Relaxed structures: ZnTe/MgSe0.3125Te0.6875 on ZnTe(001)

Each layer is strained to the substrate's lattice, and an alloy is one quasirandom cell.

Bulk MgSe0.3125Te0.6875, strained in its (001) plane (16 Mg, 5 Se and 11 Te atoms), relaxed in r2SCAN+rVV10:
32
Lattice="8.6083 0 0 0 8.6083 0 0 0 13.0854" pbc="T T T"
Mg 0.002 4.305 0.848
Mg 4.304 4.304 0.849
Mg 4.187 -0.001 0.963
Mg 0.119 8.607 0.966
Te 2.146 4.308 2.56
Te 6.465 4.347 2.556
Se 2.145 8.564 2.565
Te 6.467 8.59 2.565
Mg 2.065 2.022 4.097
Mg 6.597 2.18 4.224
Mg 2.134 6.542 4.194
Mg 6.453 6.454 4.337
Se 0.067 2.159 5.731
Te 4.286 2.168 5.726
Se 0.037 6.441 5.726
Se 4.251 6.437 5.715
Mg 0.006 8.603 7.146
Mg 0.116 4.305 7.227
Mg 4.294 8.491 7.246
Mg 4.191 4.418 7.334
Te 2.121 0.002 8.906
Se 2.124 4.328 8.877
Te 6.486 4.325 8.889
Te 6.484 8.587 8.885
Mg 2.127 2.288 10.47
Mg 2.132 6.351 10.479
Mg 6.433 2.14 10.585
Mg 6.483 6.472 10.637
Te 0.018 2.125 12.262
Te 4.244 2.127 12.259
Te 0.058 6.482 12.284
Te 4.261 6.48 12.259

A superlattice of the two layers (24 Mg, 9 Se, 39 Te and 24 Zn atoms), relaxed in r2SCAN:
96
Lattice="8.6083 0 0 0 8.6083 0 0 0 37.8909" pbc="T T T"
Zn 0.026 4.327 0.639
Zn 4.281 4.393 0.695
Zn 4.299 8.528 0.733
Zn 0.009 8.595 0.678
Te 2.138 4.326 2.222
Te 6.473 4.325 2.179
Te 2.139 8.588 2.237
Te 6.474 8.587 2.219
Zn 2.152 2.154 3.736
Zn 6.459 2.16 3.716
Zn 6.473 6.447 3.76
Zn 2.138 6.454 3.779
Te 4.311 2.155 5.262
Te 8.605 2.155 5.268
Te 4.311 6.453 5.282
Te 8.605 6.453 5.313
Zn 4.31 0.006 6.811
Zn 8.607 0.013 6.822
Zn 0 4.291 6.826
Zn 4.309 4.298 6.815
Te 2.157 0.004 8.35
Te 6.456 0.004 8.354
Te 2.157 4.299 8.35
Te 6.456 4.3 8.353
Zn 2.153 2.153 9.892
Zn 6.456 2.152 9.892
Zn 2.153 6.454 9.886
Zn 6.456 6.455 9.885
Te 4.306 2.155 11.423
Te 8.607 2.155 11.424
Te 4.306 6.45 11.422
Te 8.607 6.451 11.422
Zn 4.305 0 12.95
Zn 4.314 4.301 12.969
Zn 8.601 4.302 12.972
Zn 0.001 8.607 12.954
Te 2.156 0.003 14.477
Te 6.454 0.001 14.482
Te 2.156 4.3 14.492
Te 6.454 4.297 14.525
Zn 2.153 2.148 16.026
Zn 2.16 6.46 16.012
Zn 6.447 6.474 16.035
Zn 6.455 2.128 16.052
Te 0.012 6.494 17.536
Te 0.013 2.108 17.576
Te 4.291 2.109 17.582
Te 4.291 6.495 17.574
Mg 4.305 4.304 19.24
Mg 8.606 4.323 19.208
Mg 0.106 8.579 19.351
Mg 4.196 8.604 19.384
Te 2.135 4.327 20.927
Te 6.472 4.339 20.938
Se 2.133 8.572 20.953
Te 6.473 8.579 20.977
Mg 2.043 2.045 22.476
Mg 6.582 2.175 22.622
Mg 2.144 6.548 22.584
Mg 6.459 6.437 22.733
Se 0.057 2.165 24.122
Te 4.264 2.172 24.11
Se 0.047 6.442 24.118
Se 4.255 6.437 24.107
Mg 0.017 8.606 25.54
Mg 0.122 4.308 25.626
Mg 4.294 8.494 25.636
Mg 4.185 4.417 25.73
Se 2.126 4.322 27.276
Te 6.483 4.315 27.278
Te 2.127 8.601 27.304
Te 6.485 8.594 27.276
Mg 2.145 2.28 28.869
Mg 2.143 6.339 28.884
Mg 6.448 2.141 28.996
Mg 6.469 6.464 29.016
Te 0.036 2.134 30.663
Te 4.253 2.135 30.663
Te 0.048 6.469 30.662
Te 4.262 6.471 30.664
Mg 8.606 4.312 32.342
Mg 4.303 4.302 32.359
Mg 0.135 8.592 32.424
Mg 4.168 8.607 32.444
Te 6.469 8.582 34.003
Te 2.139 4.327 34.063
Te 6.466 4.343 34.061
Se 2.136 8.573 34.053
Mg 2.022 2.034 35.586
Mg 6.601 2.14 35.688
Mg 2.149 6.561 35.706
Mg 6.454 6.483 35.812
Se 0.036 2.132 37.23
Te 4.283 2.135 37.182
Se 0.026 6.483 37.201
Se 4.276 6.481 37.207
